Relaxed crystal structures

Zr2Be2Pb (Cmmm), relaxed in r2SCAN:
{"group": "Cmmm", "cell": {"a": 3.652, "b": 12.39, "c": 3.812}, "sites": [["Zr", "4i", 0, 0.1436, 0], ["Be", "4j", 0, 0.293, 0.5], ["Pb", "2c", 0.5, 0, 0.5]]}

Zr2Be2Pb (P4/mbm), relaxed in r2SCAN:
{"group": "P4/mbm", "cell": {"a": 6.581, "c": 3.939}, "sites": [["Zr", "4h", 0.1696, 0.6696, 0.5], ["Be", "4g", 0.3874, 0.8874, 0], ["Pb", "2a", 0, 0, 0]]}

Zr2Zn3Ga3 (Pmmm), relaxed in r2SCAN:
{"group": "Pmmm", "cell": {"a": 3.995, "b": 4.035, "c": 8.153}, "sites": [["Zr", "2q", 0, 0, 0.2542], ["Zn", "1b", 0.5, 0, 0], ["Zn", "1e", 0, 0.5, 0], ["Zn", "1g", 0, 0.5, 0.5], ["Ga", "1d", 0.5, 0, 0.5], ["Ga", "2t", 0.5, 0.5, 0.2407]]}
